Relaxed structures from a DFT study of interstitial H in Si3N4 (P63/m)

They can include metastable forms, forms that only their symmetry keeps from distorting, and reference structures, such as a clean host or a free molecule. Many lattices were held, and may come from another functional. Learned potentials proposed many of the starting structures, and made any amorphous part.

A supercell with the defect (1 H, 192 N and 144 Si atoms, charge +1), relaxed in r2SCAN:
337
Lattice="7.6055 -13.173 5.8122 -7.6055 -13.173 -5.8122 15.2109 0 -5.8122" pbc="T T T"
N 10.392 -17.592 -9.445
Si 7.801 -15.852 -9.44
N 6.228 -15.141 -9.445
N 2.393 -13.378 -9.446
N 9.99 -13.376 -9.444
Si 5.183 -12.018 -9.445
Si 9.814 -11.636 -9.442
N 6.587 -10.999 -9.445
N 10.032 -8.559 -9.445
N 11.408 -15.368 -8.062
Si 11.2 -17.116 -7.978
N 3.802 -15.368 -7.992
N 8.622 -15.352 -7.991
Si 5.391 -14.691 -7.99
Si 2.423 -14.324 -7.993
Si 9.999 -14.314 -7.978
N 5.213 -12.968 -7.991
N 8.977 -11.205 -7.99
Si 7.39 -10.496 -7.991
N 7.605 -8.782 -7.992
Si 9.197 -8.105 -7.991
N 14.192 -24.172 -6.54
Si 11.619 -22.435 -6.538
N 10.035 -21.729 -6.539
N 6.197 -19.965 -6.539
N 13.801 -19.966 -6.538
Si 8.98 -18.609 -6.535
Si 6.01 -18.242 -6.538
Si 13.624 -18.244 -6.532
N 2.783 -17.582 -6.539
N 7.604 -17.565 -6.541
N 10.386 -17.582 -6.536
Si 0.226 -15.857 -6.543
Si 7.81 -15.85 -6.532
N -1.373 -15.149 -6.546
N 6.231 -15.142 -6.538
N 13.836 -15.146 -6.536
N -5.208 -13.374 -6.546
N 2.392 -13.378 -6.54
N 10.002 -13.377 -6.536
Si -2.419 -12.003 -6.55
Si 5.183 -12.018 -6.538
Si 12.79 -12.011 -6.532
Si 2.211 -11.652 -6.539
Si 9.815 -11.645 -6.535
N -1.016 -10.995 -6.541
N 3.803 -10.977 -6.539
N 6.586 -10.998 -6.539
N 11.408 -10.976 -6.541
N 14.193 -10.997 -6.539
Si 4.014 -9.261 -6.539
Si 11.619 -9.257 -6.538
N 2.429 -8.557 -6.539
N 10.033 -8.558 -6.539
N 6.196 -6.791 -6.539
N 13.803 -6.792 -6.539
Si 8.987 -5.432 -6.539
Si 13.611 -5.069 -6.539
N 10.389 -4.411 -6.539
N 13.833 -1.968 -6.541
Si 14.994 -23.67 -5.087
N 7.606 -21.955 -5.086
N 15.211 -21.955 -5.086
N 12.428 -21.936 -5.085
Si 9.198 -21.282 -5.085
Si 6.224 -20.914 -5.085
Si 13.829 -20.915 -5.084
N 9.017 -19.555 -5.085
N 5.177 -17.79 -5.085
N 12.783 -17.789 -5.085
Si 3.593 -17.085 -5.086
Si 11.199 -17.087 -5.08
N 3.802 -15.368 -5.086
N 11.408 -15.368 -5.111
N 1.016 -15.344 -5.087
N 8.625 -15.349 -5.085
Si 5.395 -14.692 -5.084
Si 13.001 -14.69 -5.08
Si -2.126 -14.646 -5.099
Si -5.267 -14.278 -5.099
Si 2.426 -14.324 -5.087
Si 10.024 -14.328 -5.08
N -2.389 -12.956 -5.089
N 5.212 -12.968 -5.085
N 12.817 -12.967 -5.085
N 1.373 -11.205 -5.086
N 8.978 -11.205 -5.085
Si -0.207 -10.495 -5.087
Si 7.392 -10.498 -5.085
Si 15.001 -10.499 -5.084
N 0.001 -8.78 -5.086
N 4.822 -8.762 -5.086
N 7.606 -8.782 -5.086
N 12.428 -8.762 -5.085
N 15.211 -8.781 -5.086
Si 1.594 -8.106 -5.087
Si 9.198 -8.106 -5.085
Si 6.224 -7.742 -5.087
Si 13.829 -7.742 -5.086
N 9.015 -6.381 -5.086
N 12.781 -4.615 -5.085
Si 11.195 -3.912 -5.087
N 11.406 -2.196 -5.085
Si 12.995 -1.518 -5.087
N -3.803 -15.368 -4.957
H -3.803 -15.368 -3.877
Si 9.816 -24.825 -3.633
N 6.587 -24.171 -3.634
N 11.408 -24.151 -3.633
Si 4.015 -22.432 -3.633
Si 11.619 -22.434 -3.632
N 2.429 -21.73 -3.633
N 10.035 -21.729 -3.633
N -1.41 -19.968 -3.633
N 6.196 -19.964 -3.633
N 13.801 -19.964 -3.632
Si 1.387 -18.609 -3.633
Si 8.986 -18.606 -3.631
Si 16.593 -18.605 -3.632
Si -1.581 -18.251 -3.628
Si 6.013 -18.24 -3.632
Si 13.62 -18.241 -3.629
N 0.002 -17.565 -3.634
N 2.782 -17.581 -3.633
N 7.606 -17.564 -3.634
N 10.388 -17.582 -3.633
N 15.211 -17.564 -3.634
N 17.994 -17.584 -3.633
Si 0.227 -15.854 -3.63
Si 7.815 -15.848 -3.629
Si 15.423 -15.848 -3.631
N -1.368 -15.136 -3.632
N 6.232 -15.143 -3.633
N 13.836 -15.144 -3.633
N 2.391 -13.378 -3.633
N 10 -13.379 -3.633
N 17.603 -13.378 -3.633
Si -2.418 -12.003 -3.628
Si 5.184 -12.019 -3.632
Si 12.79 -12.017 -3.63
Si 2.211 -11.652 -3.632
Si 9.816 -11.652 -3.631
Si 17.421 -11.653 -3.632
N -3.803 -10.976 -3.634
N -1.016 -10.996 -3.633
N 3.803 -10.978 -3.633
N 6.586 -10.998 -3.633
N 11.408 -10.978 -3.634
N 14.191 -10.997 -3.633
Si -3.591 -9.254 -3.632
Si 4.015 -9.261 -3.633
Si 11.619 -9.261 -3.632
N 2.429 -8.557 -3.633
N 10.034 -8.557 -3.633
N 17.641 -8.555 -3.633
N -1.409 -6.791 -3.632
N 6.195 -6.792 -3.633
N 13.804 -6.792 -3.633
Si 1.379 -5.432 -3.635
Si 8.988 -5.434 -3.633
Si 16.579 -5.442 -3.63
Si 6.015 -5.069 -3.638
Si 13.612 -5.07 -3.632
N 2.783 -4.406 -3.633
N 7.605 -4.391 -3.63
N 10.388 -4.411 -3.633
N 15.209 -4.392 -3.634
Si 7.818 -2.676 -3.635
N 6.228 -1.972 -3.633
N 8.979 -24.377 -2.18
Si 7.398 -23.669 -2.184
N 0.001 -21.956 -2.179
N 7.606 -21.954 -2.18
N 4.823 -21.935 -2.18
N 12.428 -21.936 -2.179
Si 1.592 -21.28 -2.181
Si 9.199 -21.28 -2.18
Si -1.381 -20.918 -2.177
Si 6.225 -20.913 -2.18
Si 13.829 -20.914 -2.179
N 1.409 -19.555 -2.179
N 9.016 -19.554 -2.179
N 16.621 -19.554 -2.18
N -2.424 -17.79 -2.179
N 5.177 -17.79 -2.18
N 12.782 -17.789 -2.179
Si 3.593 -17.085 -2.179
Si 11.197 -17.086 -2.179
Si 18.801 -17.085 -2.18
N 3.803 -15.368 -2.18
N 11.408 -15.368 -2.183
N 19.012 -15.368 -2.18
N 1.019 -15.346 -2.178
N 8.625 -15.348 -2.179
N 16.23 -15.348 -2.179
Si -2.185 -14.675 -2.166
Si 5.396 -14.692 -2.179
Si 13.001 -14.693 -2.179
Si 2.426 -14.325 -2.179
Si 10.027 -14.327 -2.179
Si 17.632 -14.326 -2.18
N -2.395 -12.963 -2.179
N 5.212 -12.968 -2.18
N 12.818 -12.968 -2.179
N 1.374 -11.203 -2.179
N 8.979 -11.204 -2.179
N 16.585 -11.202 -2.179
Si -0.207 -10.496 -2.178
Si 7.394 -10.5 -2.18
Si 15 -10.499 -2.179
N -2.783 -8.762 -2.179
N 0.001 -8.781 -2.179
N 4.821 -8.762 -2.18
N 7.606 -8.783 -2.18
N 12.427 -8.762 -2.179
N 15.211 -8.782 -2.18
Si 1.594 -8.109 -2.181
Si 9.198 -8.108 -2.18
Si 16.804 -8.111 -2.179
Si -1.381 -7.741 -2.18
Si 6.225 -7.745 -2.183
Si 13.829 -7.742 -2.179
N 1.412 -6.381 -2.181
N 9.015 -6.382 -2.18
N 16.624 -6.382 -2.178
N 5.179 -4.616 -2.18
N 12.782 -4.616 -2.179
Si 3.596 -3.916 -2.189
Si 11.196 -3.912 -2.181
N 8.624 -2.173 -2.181
Si 5.396 -1.514 -2.189
N 3.803 -2.195 -2.121
Si 2.211 -24.809 -0.731
N 3.803 -24.147 -0.725
Si 4.015 -22.426 -0.727
N 2.427 -21.731 -0.726
N 6.195 -19.964 -0.727
Si 1.384 -18.607 -0.725
Si 8.986 -18.605 -0.727
Si 6.013 -18.239 -0.726
Si 13.619 -18.24 -0.727
N 0.001 -17.565 -0.728
N 2.783 -17.583 -0.727
N 7.605 -17.564 -0.726
N 10.388 -17.583 -0.727
N 15.211 -17.564 -0.726
Si 0.218 -15.851 -0.723
Si 7.816 -15.848 -0.727
Si 15.423 -15.848 -0.727
N 6.232 -15.143 -0.727
N 13.836 -15.144 -0.727
N 2.392 -13.378 -0.726
N 10 -13.378 -0.727
N 17.604 -13.378 -0.727
Si 5.184 -12.019 -0.726
Si 12.79 -12.018 -0.727
Si 20.393 -12.019 -0.727
Si 2.211 -11.653 -0.726
Si 9.816 -11.652 -0.727
Si 17.421 -11.653 -0.726
N 3.803 -10.978 -0.726
N 6.586 -10.998 -0.727
N 11.408 -10.978 -0.726
N 14.191 -10.998 -0.727
N 19.013 -10.978 -0.726
Si 4.015 -9.262 -0.727
Si 11.62 -9.261 -0.726
N 2.43 -8.556 -0.727
N 10.035 -8.556 -0.727
N 6.196 -6.795 -0.728
Si 1.366 -5.44 -0.731
Si 8.993 -5.437 -0.727
Si 6.025 -5.077 -0.737
N -0.004 -4.392 -0.725
N 2.778 -4.409 -0.734
N 7.608 -4.394 -0.725
Si 0.196 -2.679 -0.737
N 1.372 -24.381 0.726
N 4.823 -21.935 0.727
Si 1.591 -21.278 0.727
Si 6.226 -20.912 0.726
N 1.41 -19.555 0.727
N 9.017 -19.554 0.727
N 5.177 -17.789 0.727
N 12.782 -17.789 0.726
Si 3.592 -17.085 0.727
Si 11.198 -17.086 0.723
N 3.803 -15.368 0.726
N 11.408 -15.368 0.738
N 1.018 -15.347 0.727
N 8.625 -15.348 0.726
N 16.229 -15.348 0.727
Si 5.395 -14.692 0.725
Si 13.001 -14.692 0.723
Si 2.423 -14.326 0.727
Si 10.026 -14.328 0.723
Si 17.631 -14.326 0.726
N 5.213 -12.968 0.726
N 12.818 -12.968 0.726
N 20.425 -12.968 0.726
N 1.374 -11.202 0.727
N 8.979 -11.205 0.727
N 16.585 -11.203 0.727
Si 7.393 -10.5 0.725
Si 15.001 -10.498 0.725
N 4.821 -8.761 0.727
N 7.607 -8.784 0.727
N 12.428 -8.762 0.727
Si 1.594 -8.112 0.726
Si 9.199 -8.109 0.726
Si 6.226 -7.747 0.725
N 1.415 -6.381 0.725
N 9.015 -6.383 0.727
N 5.185 -4.626 0.723
Si 3.59 -4.008 0.713
N 1.007 -2.178 0.723
Si 6.011 -18.24 2.179
N 7.605 -17.564 2.182
Si 7.813 -15.848 2.174
N 6.231 -15.142 2.179
N 10.002 -13.38 2.18
Si 5.183 -12.019 2.179
Si 12.791 -12.015 2.174
Si 9.816 -11.651 2.177
N 3.802 -10.978 2.18
N 6.586 -10.998 2.179
N 11.408 -10.978 2.182
Si 4.014 -9.262 2.18
N 5.176 -17.789 3.632
N 8.624 -15.351 3.632
Si 5.391 -14.691 3.629
Si 10.021 -14.33 3.624
N 5.213 -12.968 3.632
N 12.817 -12.966 3.632
N 8.978 -11.205 3.631
Si 7.391 -10.499 3.631
N 4.822 -8.762 3.633
